Relaxed surfaces of HfAs2 (Pnma)

Miller indices refer to the conventional cell with roughly a = 6.8 Å, b = 3.7 Å, c = 8.9 Å. A slab's termination, or an adsorbate's site, needn't be the most stable one. Unless it was free, the lattice is the bulk crystal's, which may come from another functional.

A (210) slab (24 As and 12 Hf atoms), relaxed in RPBE:
36
Lattice="9.0905 0 0 0 10.1596 0 0 0 21.1027" pbc="T T F"
As 8.745 2.445 7.716
As 4.891 7.525 7.716
As 0.417 4.807 7.875
As 4.128 9.887 7.875
Hf 1.386 0.328 8.008
As 3.123 2.564 8.035
Hf 3.159 5.408 8.008
As 1.422 7.643 8.035
As 5.889 4.707 8.13
As 7.746 9.787 8.13
Hf 6.023 1.859 8.542
Hf 7.613 6.938 8.542
Hf 1.353 3.171 10.17
Hf 3.193 8.251 10.17
As 7.675 2.433 10.525
As 4.105 2.599 10.522
As 5.961 7.512 10.525
As 0.44 7.679 10.522
As 4.986 0.152 10.581
As 1.416 0.319 10.577
As 8.65 5.232 10.581
As 3.129 5.398 10.577
Hf 5.898 4.66 10.932
Hf 7.738 9.74 10.932
Hf 3.067 0.893 12.561
Hf 1.478 5.972 12.561
As 1.344 3.124 12.973
As 3.201 8.204 12.973
As 5.967 0.188 13.068
Hf 7.704 2.423 13.094
As 7.668 5.267 13.068
Hf 5.931 7.503 13.094
As 4.962 3.024 13.228
As 8.674 8.104 13.228
As 0.346 0.306 13.387
As 4.199 5.386 13.387

A (210) slab with S added as an adsorbate (24 As, 12 Hf and 1 S atoms), relaxed in RPBE with the first 20 atoms held:
37
Lattice="9.0905 0 0 0 10.1596 0 0 0 21.1027" pbc="T T F"
As 8.745 2.445 6.466
As 4.891 7.525 6.466
As 0.417 4.807 6.625
As 4.128 9.887 6.625
Hf 1.386 0.328 6.758
As 3.123 2.564 6.785
Hf 3.159 5.408 6.758
As 1.422 7.643 6.785
As 5.889 4.707 6.88
As 7.746 9.787 6.88
Hf 6.023 1.859 7.292
Hf 7.613 6.938 7.292
Hf 1.353 3.171 8.92
Hf 3.193 8.251 8.92
As 4.986 0.152 9.331
As 1.416 0.319 9.327
As 4.105 2.599 9.272
As 8.65 5.232 9.331
As 3.129 5.398 9.327
As 0.44 7.679 9.272
As 7.672 2.431 9.272
As 5.961 7.52 9.282
Hf 5.893 4.684 9.706
Hf 7.731 9.731 9.669
Hf 3.059 0.905 11.321
Hf 1.47 6.013 11.319
As 1.333 3.136 11.722
As 3.166 8.238 11.673
As 5.956 0.194 11.8
Hf 7.717 2.421 11.844
As 7.742 5.272 11.754
As 4.984 2.966 12.026
Hf 5.941 7.511 11.99
As 8.687 8.123 11.974
As 0.356 0.308 12.147
As 4.176 5.355 12.136
S 5.308 6.253 13.989

A (210) slab with S added as an adsorbate (24 As, 12 Hf and 1 S atoms), relaxed in RPBE with the first 20 atoms held:
37
Lattice="9.0905 0 0 0 10.1596 0 0 0 21.1027" pbc="T T F"
As 8.745 2.445 6.466
As 4.891 7.525 6.466
As 0.417 4.807 6.625
As 4.128 9.887 6.625
Hf 1.386 0.328 6.758
As 3.123 2.564 6.785
Hf 3.159 5.408 6.758
As 1.422 7.643 6.785
As 5.889 4.707 6.88
As 7.746 9.787 6.88
Hf 6.023 1.859 7.292
Hf 7.613 6.938 7.292
Hf 1.353 3.171 8.92
Hf 3.193 8.251 8.92
As 4.986 0.152 9.331
As 1.416 0.319 9.327
As 4.105 2.599 9.272
As 8.65 5.232 9.331
As 3.129 5.398 9.327
As 0.44 7.679 9.272
As 7.685 2.411 9.288
As 5.951 7.499 9.303
Hf 5.902 4.653 9.67
Hf 7.743 9.728 9.702
Hf 3.078 1.03 11.32
Hf 1.442 5.883 11.329
As 1.322 3.131 11.748
As 7.648 5.23 11.842
As 5.961 0.157 11.854
Hf 7.718 2.441 11.857
Hf 5.908 7.461 11.864
As 3.161 8.023 11.882
As 4.988 3.031 11.968
As 8.573 7.898 12.078
As 4.197 5.358 12.187
As 8.942 0.136 12.515
S 2.182 9.897 13.219
